Relaxed point defects in HgZnCdMgTe4 (I-4)

Each is one defect in a periodic cell, named by the atoms that it adds and removes. Nearby atoms may have rearranged, and its site needn't be the most stable one. Unless it was free, the lattice is the bulk crystal's, which may come from another functional.

Zn in place of one Te atom (Cd6Hg6Mg6Te23Zn7, charge +1, atomic moments summing to 0.5 μB), loosely relaxed in r2SCAN:
48
Lattice="3.2147 -9.6441 -6.411 3.2147 9.6441 -6.411 9.6441 -3.2147 6.411" pbc="T T T"
Cd 6.473 -3.267 -9.696
Te 4.909 -4.922 -8.016
Te 8.024 -1.556 -8.026
Te 4.855 1.558 -8.043
Zn 6.031 -0.408 -6.869
Zn 6.415 -6.442 -6.458
Hg 9.518 3.264 -6.394
Hg 9.663 -3.247 -6.338
Hg 3.246 3.177 -6.289
Te 4.925 -7.965 -4.889
Te 7.942 -4.929 -4.887
Te 4.896 -1.562 -4.873
Te 11.255 -1.436 -4.852
Te 5.048 4.836 -4.879
Te 14.377 -4.867 -4.836
Zn 8.658 2.054 -4.314
Cd 3.25 -6.397 -3.274
Mg 6.472 -3.222 -3.277
Mg 12.807 -3.161 -3.279
Mg 6.439 -9.593 -3.231
Cd 9.647 -6.443 -3.199
Cd 3.187 0.003 -3.225
Cd 9.656 -0.038 -2.955
Mg 6.35 3.315 -2.981
Te 8.061 -8.095 -1.558
Te 4.746 -4.659 -1.64
Te 11.214 -4.708 -1.603
Te 1.676 -1.692 -1.551
Te 11.171 -11.123 -1.537
Te 8.047 -1.752 -1.514
Te 4.759 1.644 -1.542
Te 11.29 1.733 -1.499
Te 8.186 4.75 -1.545
Hg 12.844 -12.85 -0.007
Zn 9.6 -9.608 -0.043
Hg 12.815 -6.491 -0.048
Zn 3.258 -3.178 -0.048
Zn 9.693 -3.233 -0.033
Zn 9.697 3.209 0.017
Hg 6.441 -0.012 0.106
Te 11.121 -8.106 1.537
Te 8.205 -4.72 1.55
Te 4.708 -1.681 1.584
Te 11.133 -1.67 1.561
Te 8.162 1.689 1.558
Mg 9.677 -6.394 3.189
Cd 6.503 -3.184 3.166
Mg 9.625 0.002 3.214

Zn in place of one Te atom (Cd6Hg6Mg6Te23Zn7, charge -1, atomic moments summing to 0.5 μB), loosely relaxed in r2SCAN:
48
Lattice="3.2147 -9.6441 -6.411 3.2147 9.6441 -6.411 9.6441 -3.2147 6.411" pbc="T T T"
Cd 6.569 -3.35 -9.675
Te 4.832 1.556 -8.116
Te 4.918 -4.931 -7.986
Te 8.012 -1.545 -8.047
Zn 6.413 0.05 -6.637
Zn 6.463 -6.417 -6.411
Hg 3.246 -3.179 -6.411
Zn 12.767 -0.019 -6.386
Hg 9.392 3.019 -6.436
Zn 6.476 6.347 -6.396
Hg 9.739 -3.092 -6.304
Hg 3.284 3.174 -6.327
Zn 7.889 1.385 -5.202
Te 4.944 -7.945 -4.852
Te 7.974 -4.858 -4.871
Te 4.982 -1.457 -4.931
Te 5.179 4.653 -4.773
Te 14.423 -4.852 -4.742
Te 11.111 -1.234 -4.705
Cd 3.224 -6.341 -3.254
Mg 6.483 -3.125 -3.265
Mg 12.715 -3.083 -3.321
Mg 6.466 -9.63 -3.227
Cd 9.699 -6.43 -3.244
Cd 3.253 -0.041 -3.175
Mg 6.783 2.929 -3.021
Cd 8.972 0.744 -2.888
Te 4.785 -4.616 -1.677
Te 8.163 -8.137 -1.638
Te 11.213 -4.685 -1.593
Te 8.161 -1.697 -1.558
Te 11.168 -11.157 -1.507
Te 1.693 -1.751 -1.514
Te 4.798 1.675 -1.516
Te 11.271 1.72 -1.469
Te 8.166 4.763 -1.452
Zn 9.641 -3.254 0.024
Hg 6.451 -0.095 0.044
Hg 0.022 -0.007 0.016
Zn 9.771 3.266 0.061
Te 11.128 -8.065 1.505
Te 8.103 -4.827 1.497
Te 8.203 1.661 1.541
Te 4.727 -1.729 1.595
Te 11.161 -1.711 1.603
Mg 9.632 -6.409 3.198
Cd 6.5 -3.267 3.205
Mg 9.636 -0.023 3.237

Zn in place of one Te atom (Cd6Hg6Mg6Te23Zn7, charge -3, atomic moments summing to 0.4 μB), relaxed in r2SCAN:
48
Lattice="3.2147 -9.6441 -6.411 3.2147 9.6441 -6.411 9.6441 -3.2147 6.411" pbc="T T T"
Cd 6.504 -3.3 -9.678
Te 7.996 -1.545 -8.091
Te 4.869 1.525 -8.136
Te 4.911 -4.93 -7.977
Zn 6.538 0.163 -6.594
Zn 12.725 0.006 -6.483
Hg 3.229 -9.591 -6.429
Zn 6.502 -6.446 -6.447
Hg 9.698 -3.139 -6.391
Hg 3.208 -3.227 -6.259
Hg 3.402 3.206 -6.345
Hg 8.693 3.16 -5.728
Te 4.967 -1.466 -4.999
Te 4.958 -7.943 -4.855
Te 7.957 -4.866 -4.858
Te 14.416 -4.868 -4.833
Te 11.303 -1.461 -4.794
Te 5.114 4.873 -4.82
Zn 7.672 0.992 -4.735
Mg 6.835 3.065 -3.357
Mg 12.795 -3.207 -3.278
Mg 6.458 -3.09 -3.275
Mg 6.511 -9.613 -3.19
Cd 3.237 -6.323 -3.24
Cd 3.341 0.023 -3.215
Cd 9.566 -6.501 -3.125
Cd 9.455 0.351 -3.116
Te 4.773 -4.577 -1.688
Te 11.181 -11.102 -1.576
Te 11.211 -4.748 -1.58
Te 1.699 -1.647 -1.577
Te 4.883 1.781 -1.608
Te 8.203 -1.77 -1.516
Te 8.164 4.745 -1.542
Te 7.948 -8.041 -1.441
Te 11.312 1.709 -1.442
Zn 3.261 -3.182 -0.062
Hg 6.502 -0.021 -0.076
Zn 9.714 3.238 0.008
Zn 9.68 -3.297 0.077
Te 11.051 -8.134 1.539
Te 8.144 -4.842 1.509
Te 4.774 -1.649 1.546
Te 11.22 -1.672 1.56
Te 8.161 1.706 1.574
Cd 6.535 -3.258 3.148
Mg 9.632 -6.391 3.216
Mg 9.688 0.005 3.18

One interstitial Zn atom (Cd12Hg12Mg12Te48Zn13, charge +2), relaxed in r2SCAN:
97
Lattice="-9.6441 -9.6441 -6.411 9.6441 -9.6441 -6.411 6.4294 -6.4294 12.822" pbc="T T T"
Te 1.703 -17.608 -11.283
Cd -0.014 -16.094 -9.634
Te -4.902 -14.34 -7.979
Te 1.486 -14.309 -8.013
Te 1.562 -20.777 -7.949
Hg 3.19 -16.059 -6.681
Zn 6.503 -12.785 -6.471
Zn -0.019 -12.838 -6.382
Hg -3.211 -9.653 -6.384
Te 4.942 -20.881 -4.882
Te -1.526 -14.391 -4.861
Te -4.948 -11.311 -4.852
Te 1.491 -11.273 -4.872
Te -1.508 -7.96 -4.855
Te 1.563 -17.699 -4.801
Te 4.864 -14.445 -4.812
Te 7.928 -11.319 -4.821
Te 4.934 -7.96 -4.841
Cd 3.221 -19.457 -3.198
Mg -0.099 -16.076 -3.189
Zn 3.228 -16.077 -3.223
Mg 6.535 -16.065 -3.2
Cd -3.263 -12.882 -3.223
Cd 9.668 -12.842 -3.191
Cd 3.22 -12.696 -3.191
Mg -6.452 -9.635 -3.228
Mg 0.007 -9.61 -3.211
Mg 6.44 -9.619 -3.193
Cd -3.223 -6.405 -3.243
Cd 3.22 -6.415 -3.211
Te 4.756 -17.576 -1.606
Te 1.695 -14.579 -1.597
Te -1.731 -11.107 -1.61
Te -4.735 -8.158 -1.599
Te 1.674 -8.124 -1.567
Te 8.138 -14.55 -1.536
Te 4.796 -11.11 -1.515
Te 8.103 -8.114 -1.532
Te -1.686 -4.737 -1.545
Zn 9.578 -9.708 -0.052
Zn 9.676 -16.08 -0.02
Hg 12.824 -12.917 0.007
Hg 6.467 -12.847 0.018
Zn -3.23 -9.634 0.015
Zn 3.211 -9.593 -0.017
Hg 0.033 -6.415 0.013
Hg 6.374 -6.407 -0.002
Zn 3.203 -3.205 0.002
Hg 0.001 -0.026 -0.003
Zn 3.23 -16.085 0.072
Hg 6.735 -19.606 0.295
Hg -0.31 -12.565 0.305
Te -1.693 -8.113 1.543
Te 4.67 -20.98 1.56
Te 1.704 -17.623 1.557
Te 8.147 -17.579 1.576
Te -1.732 -14.593 1.576
Te 11.134 -14.561 1.583
Te 4.736 -14.523 1.556
Te 1.75 -11.175 1.566
Te 8.152 -11.172 1.591
Te 4.705 -8.097 1.566
Te 1.719 -4.741 1.567
Mg 3.208 -19.263 3.221
Mg 9.663 -19.27 3.202
Cd 0.024 -16.093 3.234
Cd 6.395 -16.068 3.234
Cd 12.855 -16.102 3.21
Mg -3.246 -12.909 3.21
Mg 3.221 -12.888 3.22
Mg 9.639 -12.88 3.21
Cd 0.028 -9.613 3.207
Cd 6.4 -9.645 3.21
Mg 3.206 -6.427 3.203
Te 7.951 -14.354 4.847
Te -1.496 -11.41 4.788
Te 4.876 -11.365 4.847
Te 4.881 -17.789 4.868
Te 11.298 -17.782 4.878
Te 1.566 -14.387 4.858
Te 14.391 -14.395 4.857
Te 11.27 -11.379 4.889
Te 7.937 -7.954 4.871
Te 1.558 -7.937 4.861
Te 4.87 -4.938 4.856
Hg 9.645 -16.014 6.403
Zn 0.029 -12.89 6.393
Zn 12.846 -12.901 6.374
Zn 6.415 -12.849 6.412
Hg 3.222 -9.665 6.417
Zn 6.376 -6.458 6.396
Hg 9.596 -9.651 6.452
Te 1.476 -11.314 7.957
Te 7.905 -11.327 7.987
Te 4.917 -7.991 7.98
Mg 6.413 -9.651 9.633
Te 8.093 -8.148 11.261

One interstitial Hg atom (Cd12Hg13Mg12Te48Zn12, charge +2), relaxed in r2SCAN:
97
Lattice="-9.6441 -9.6441 -6.411 9.6441 -9.6441 -6.411 6.4294 -6.4294 12.822" pbc="T T T"
Te 1.711 -17.605 -11.301
Cd -0.008 -16.095 -9.652
Te 1.558 -20.81 -8.021
Te -4.883 -14.364 -7.997
Te 1.49 -14.311 -8.022
Hg 3.203 -16.061 -6.687
Zn 6.575 -12.715 -6.605
Zn -6.412 -12.871 -6.436
Zn -0.027 -12.84 -6.398
Hg -3.211 -9.654 -6.411
Te 4.93 -20.857 -4.903
Te 1.449 -17.8 -4.904
Te -1.516 -14.401 -4.871
Te 4.982 -14.339 -4.902
Te -4.936 -11.318 -4.876
Te 1.498 -11.295 -4.886
Te 7.947 -11.303 -4.876
Te -1.499 -7.971 -4.881
Te 4.929 -7.963 -4.869
Hg 3.217 -16.07 -3.383
Cd 9.655 -12.873 -3.256
Mg -6.444 -9.639 -3.256
Cd -3.218 -6.408 -3.277
Cd 3.202 -19.424 -3.219
Mg -0.082 -16.091 -3.207
Mg 6.509 -16.058 -3.214
Cd -3.248 -12.878 -3.242
Cd 3.23 -12.727 -3.207
Mg 0.014 -9.618 -3.234
Mg 6.423 -9.64 -3.246
Cd 3.218 -6.422 -3.226
Te 4.757 -24.027 -1.579
Te 8.128 -14.548 -1.567
Te -1.716 -11.112 -1.629
Te -4.725 -8.162 -1.612
Te 1.681 -8.134 -1.587
Te 8.07 -8.121 -1.592
Te -1.649 -4.745 -1.605
Te 4.807 -17.628 -1.538
Te 1.626 -14.522 -1.533
Te 4.797 -11.123 -1.544
Zn 9.505 -9.789 -0.172
Zn 9.673 -16.062 -0.044
Hg 6.44 -12.877 -0.005
Zn -3.209 -9.644 -0.005
Zn 3.226 -9.607 -0.042
Hg 0.031 -6.431 -0.009
Hg 6.389 -6.423 0.001
Zn 3.218 -16.081 0.053
Hg 6.699 -19.563 0.235
Hg -0.267 -12.593 0.25
Te 4.681 -20.978 1.548
Te 1.7 -17.63 1.544
Te 11.139 -14.534 1.54
Te 1.751 -11.165 1.547
Te -1.703 -8.104 1.53
Te 4.709 -8.106 1.55
Te 1.729 -4.76 1.531
Te 8.151 -17.574 1.551
Te -1.729 -14.58 1.556
Te 4.723 -14.526 1.551
Te 8.133 -11.193 1.556
Mg 3.208 -19.272 3.205
Mg 9.66 -19.279 3.169
Cd 0.016 -16.092 3.213
Cd 6.403 -16.071 3.216
Cd 12.866 -16.066 3.16
Mg -3.245 -12.886 3.181
Mg 3.22 -12.87 3.209
Mg 9.648 -12.87 3.185
Cd 0.025 -9.607 3.186
Cd 6.408 -9.649 3.192
Mg 3.209 -6.431 3.185
Te 4.883 -17.792 4.844
Te 11.299 -17.753 4.808
Te 1.559 -14.381 4.838
Te 7.97 -14.361 4.822
Te -1.497 -11.404 4.771
Te 4.892 -11.369 4.837
Te 1.557 -7.931 4.843
Te 4.885 -4.941 4.826
Te 11.288 -11.382 4.868
Te 7.954 -7.963 4.853
Hg -3.184 -16.078 6.367
Hg 9.646 -16.033 6.392
Zn 0.025 -12.882 6.376
Zn 6.44 -12.87 6.391
Zn 12.862 -12.897 6.371
Hg 3.235 -9.651 6.39
Hg 9.616 -9.663 6.428
Zn 6.404 -6.455 6.37
Hg 3.201 -3.256 6.374
Te 1.488 -11.307 7.927
Te 7.922 -11.333 7.96
Te 4.928 -7.977 7.951
Mg 6.438 -9.641 9.586
Te 8.109 -8.16 11.244

One Zn vacancy (Cd12Hg12Mg12Te48Zn11, charge -2), relaxed in r2SCAN:
95
Lattice="-9.6441 -9.6441 -6.411 9.6441 -9.6441 -6.411 6.4294 -6.4294 12.822" pbc="T T T"
Te 1.707 -17.615 -11.229
Cd -0.098 -16.122 -9.562
Te -4.882 -14.369 -7.969
Te 1.541 -14.395 -7.967
Te 1.427 -20.678 -7.9
Hg 3.13 -22.401 -6.577
Zn 0.012 -12.895 -6.419
Zn 6.435 -12.84 -6.389
Hg -3.22 -9.662 -6.401
Hg 3.205 -9.644 -6.401
Hg 9.62 -9.641 -6.351
Hg 3.109 -16.148 -6.224
Te 4.894 -20.83 -4.854
Te 1.381 -17.859 -4.921
Te -1.498 -14.437 -4.87
Te 4.928 -14.393 -4.853
Te 4.921 -7.963 -4.859
Te -4.926 -11.333 -4.848
Te 1.497 -11.329 -4.848
Te 7.922 -11.327 -4.813
Te -1.515 -7.97 -4.839
Cd 3.161 -19.19 -3.261
Mg 0.073 -16.121 -3.254
Mg 6.443 -16.039 -3.183
Cd -3.197 -12.905 -3.224
Cd 3.247 -12.838 -3.179
Mg -6.478 -9.725 -3.154
Mg -0.004 -9.654 -3.201
Mg 6.468 -9.562 -3.156
Cd -3.252 -6.454 -3.165
Cd 3.211 -6.421 -3.206
Cd 9.74 -12.814 -3.148
Te 4.75 -24.005 -1.553
Te -1.678 -17.581 -1.591
Te 4.76 -17.563 -1.555
Te 1.675 -14.567 -1.559
Te -1.689 -11.15 -1.562
Te 1.676 -8.151 -1.561
Te -1.681 -4.716 -1.554
Te 8.103 -14.541 -1.55
Te 4.799 -11.15 -1.54
Te 8.213 -8.257 -1.494
Te -4.807 -8.142 -1.534
Hg 6.521 -6.541 -0.151
Hg 6.422 -19.279 0.008
Zn 3.212 -16.067 0.007
Zn 9.633 -16.042 0.005
Hg -0.001 -12.86 -0.009
Zn 3.254 -9.651 -0.005
Zn -3.254 -9.649 0
Hg 0 -6.441 0.012
Zn 3.225 -3.23 -0.008
Hg 6.534 -12.78 0.174
Te 4.704 -20.956 1.549
Te 11.142 -14.495 1.543
Te 8.258 -11.078 1.493
Te 1.696 -17.616 1.555
Te 8.147 -17.614 1.569
Te -1.728 -14.531 1.558
Te 4.713 -14.53 1.563
Te 1.713 -11.184 1.557
Te -1.731 -8.107 1.564
Te 4.743 -8.11 1.555
Te 1.719 -4.771 1.555
Cd 6.481 -9.739 3.147
Mg 3.202 -19.29 3.2
Mg 9.62 -19.303 3.236
Cd -0.021 -16.08 3.207
Cd 6.417 -16.076 3.209
Cd 12.83 -16.047 3.185
Mg 3.209 -12.866 3.21
Mg -3.247 -12.844 3.191
Mg 9.561 -12.82 3.159
Cd -0.005 -9.646 3.211
Mg 3.241 -6.454 3.191
Te 11.31 -11.352 4.812
Te 4.886 -17.798 4.855
Te 11.317 -17.783 4.852
Te 1.532 -14.367 4.857
Te 7.954 -14.364 4.862
Te -1.547 -11.368 4.854
Te 4.871 -11.356 4.86
Te 1.535 -7.924 4.857
Te 4.886 -4.937 4.86
Zn -0.024 -12.885 6.431
Zn 6.412 -12.856 6.417
Zn 12.829 -12.834 6.387
Hg 3.197 -9.651 6.419
Hg 9.641 -9.648 6.36
Zn 6.442 -6.45 6.384
Te 1.484 -11.325 7.984
Te 7.923 -11.309 7.968
Te 4.923 -7.969 7.972
Mg 6.421 -9.642 9.623
Te 8.087 -8.14 11.28

One Cd vacancy (Cd11Hg12Mg12Te48Zn12, charge -2), relaxed in r2SCAN:
95
Lattice="-9.6441 -9.6441 -6.411 9.6441 -9.6441 -6.411 6.4294 -6.4294 12.822" pbc="T T T"
Hg 0.155 -19.171 -12.687
Te 1.59 -17.432 -11.088
Te -1.358 -17.679 -8.147
Te 1.348 -14.481 -8.148
Te 1.53 -20.768 -7.988
Te -4.848 -14.384 -7.954
Hg 3.083 -15.92 -6.548
Zn 0.082 -12.929 -6.487
Zn -6.404 -12.88 -6.434
Zn 6.425 -12.839 -6.389
Hg -3.208 -9.687 -6.438
Hg 3.248 -9.634 -6.37
Te 1.488 -17.733 -4.893
Te -1.501 -14.412 -4.888
Te 4.911 -14.416 -4.871
Te 1.498 -11.327 -4.867
Te 7.936 -11.284 -4.87
Te -1.514 -7.977 -4.852
Te 4.917 -20.829 -4.85
Te -4.947 -11.316 -4.849
Te 4.956 -7.963 -4.844
Mg -6.488 -9.571 -3.283
Cd 3.183 -19.249 -3.228
Mg -0.004 -16.075 -3.24
Mg 6.404 -16.078 -3.207
Cd -3.206 -12.884 -3.244
Cd 3.221 -12.857 -3.219
Cd 9.629 -12.834 -3.221
Mg 0.002 -9.658 -3.217
Cd -3.244 -6.44 -3.194
Cd 3.25 -6.425 -3.197
Mg 6.505 -9.591 -3.138
Te -1.681 -17.572 -1.564
Te 1.667 -14.574 -1.564
Te 8.098 -14.573 -1.569
Te -1.691 -11.147 -1.567
Te 4.759 -11.135 -1.567
Te -4.802 -8.133 -1.554
Te 1.672 -8.145 -1.568
Te -1.682 -4.716 -1.557
Te 4.763 -23.999 -1.519
Te 4.766 -17.597 -1.546
Zn 9.553 -9.585 -0.072
Hg 6.568 -6.587 -0.131
Hg 0.003 -19.29 -0.007
Zn 3.22 -16.086 -0.011
Zn 9.618 -16.093 0.012
Hg -0.013 -12.863 -0.006
Hg 6.423 -12.856 -0.002
Hg 12.823 -12.833 -0.023
Zn -3.254 -9.631 -0.023
Zn 3.217 -9.644 0.005
Hg -0.007 -6.437 0.004
Zn 3.276 -22.399 0.059
Hg 6.277 -19.413 0.147
Te 8.126 -17.647 1.549
Te 4.728 -8.093 1.541
Te 1.718 -17.623 1.56
Te -1.725 -14.528 1.572
Te 4.715 -14.536 1.562
Te 11.135 -14.538 1.558
Te 1.704 -11.187 1.563
Te 8.139 -11.183 1.551
Te -1.725 -8.116 1.559
Te 1.712 -4.76 1.557
Te 4.826 -21.149 1.734
Mg 3.259 -19.373 3.133
Cd -0.001 -16.089 3.216
Cd 6.437 -16.1 3.208
Cd 12.865 -16.046 3.245
Mg 3.205 -12.867 3.213
Mg 9.637 -12.852 3.207
Mg -3.232 -12.849 3.241
Cd -0.04 -9.676 3.239
Cd 6.417 -9.648 3.196
Mg 3.218 -6.443 3.199
Mg 9.56 -19.341 3.285
Te 4.884 -17.817 4.836
Te 11.303 -17.796 4.848
Te 11.319 -11.353 4.847
Te 1.536 -7.934 4.85
Te 1.537 -14.367 4.859
Te 7.969 -14.364 4.858
Te -1.559 -11.368 4.896
Te 4.875 -11.35 4.859
Te 4.88 -4.925 4.853
Zn 6.422 -12.861 6.416
Zn 6.423 -6.425 6.414
Zn -0.067 -12.966 6.477
Hg 3.175 -9.664 6.46
Te 1.464 -11.331 7.99
Te 7.929 -11.319 7.978
Te 4.918 -7.966 7.976
Mg 6.431 -9.636 9.63
Te 8.093 -8.139 11.285

One Hg vacancy (Cd12Hg11Mg12Te48Zn12, charge -2), relaxed in r2SCAN:
95
Lattice="-9.6441 -9.6441 -6.411 9.6441 -9.6441 -6.411 6.4294 -6.4294 12.822" pbc="T T T"
Te 1.593 -17.758 -11.428
Cd 0.11 -16.154 -9.73
Te 1.529 -20.789 -8.023
Te -4.897 -14.364 -7.976
Te 1.534 -14.377 -7.996
Hg 3.22 -16.067 -6.417
Zn 0.015 -12.877 -6.428
Hg -3.259 -9.651 -6.413
Hg 3.264 -9.653 -6.418
Zn 6.486 -12.794 -6.32
Te 8.042 -11.19 -5.009
Te 1.483 -17.747 -4.866
Te -1.508 -14.407 -4.863
Te 4.924 -14.404 -4.851
Te -4.962 -11.326 -4.863
Te 1.504 -11.318 -4.861
Te -1.514 -7.977 -4.854
Te 4.949 -7.97 -4.865
Te 4.924 -20.84 -4.846
Cd 9.526 -12.786 -3.305
Mg 6.489 -9.734 -3.294
Mg -6.496 -9.557 -3.293
Cd 3.2 -19.291 -3.215
Mg -0.015 -16.079 -3.209
Mg 6.42 -16.075 -3.199
Cd -3.244 -12.855 -3.226
Cd 3.212 -12.867 -3.203
Mg -0.006 -9.65 -3.207
Cd -3.213 -6.41 -3.184
Cd 3.232 -6.446 -3.227
Te -1.686 -17.577 -1.553
Te 4.749 -17.585 -1.553
Te 1.657 -14.573 -1.555
Te 8.108 -14.566 -1.571
Te -1.685 -11.151 -1.559
Te 4.757 -11.138 -1.573
Te -4.77 -8.156 -1.571
Te 1.664 -8.14 -1.562
Te 8.11 -8.148 -1.616
Te -1.677 -4.695 -1.552
Te 4.88 -24.115 -1.408
Zn 3.275 -22.556 -0.103
Zn 9.643 -9.643 -0.056
Hg 6.443 -6.453 -0.064
Zn 3.134 -3.16 -0.103
Hg 6.428 -19.335 0.011
Zn 3.201 -16.081 0.006
Zn 9.64 -16.065 0.003
Hg -0.048 -12.887 0.041
Hg 6.424 -12.865 -0.015
Hg 12.821 -12.828 -0.023
Zn -3.235 -9.643 0.005
Zn 3.211 -9.648 -0.007
Hg -0.001 -6.392 0.007
Te 8.137 -11.178 1.541
Te 4.708 -20.987 1.558
Te 1.698 -17.609 1.569
Te 8.137 -17.62 1.557
Te -1.731 -14.545 1.604
Te 4.712 -14.532 1.562
Te 11.148 -14.536 1.564
Te 1.706 -11.191 1.555
Te -1.716 -8.103 1.559
Te 4.711 -8.098 1.552
Te 1.709 -4.734 1.562
Mg 3.214 -19.311 3.186
Mg 9.662 -19.281 3.22
Cd 6.428 -16.081 3.213
Mg 3.194 -12.871 3.223
Mg 9.635 -12.857 3.192
Cd -0.021 -9.661 3.225
Cd 6.417 -9.648 3.203
Mg 3.193 -6.417 3.194
Cd -0.084 -16.193 3.298
Cd 12.929 -15.956 3.296
Mg -3.311 -12.916 3.287
Te 11.344 -17.787 4.842
Te 1.516 -14.37 4.839
Te 11.302 -11.358 4.842
Te 4.878 -17.797 4.851
Te 7.969 -14.362 4.857
Te -1.541 -11.385 4.859
Te 4.872 -11.352 4.858
Te 1.537 -7.932 4.854
Te 4.877 -4.929 4.858
Zn 6.423 -12.852 6.418
Hg 9.646 -9.658 6.417
Zn 6.42 -6.423 6.432
Zn -0.055 -12.945 6.496
Hg 3.22 -9.619 6.477
Te 1.492 -11.325 7.969
Te 7.916 -11.313 7.983
Te 4.931 -7.954 8.01
Mg 6.51 -9.585 9.695
Te 7.959 -8.029 11.414
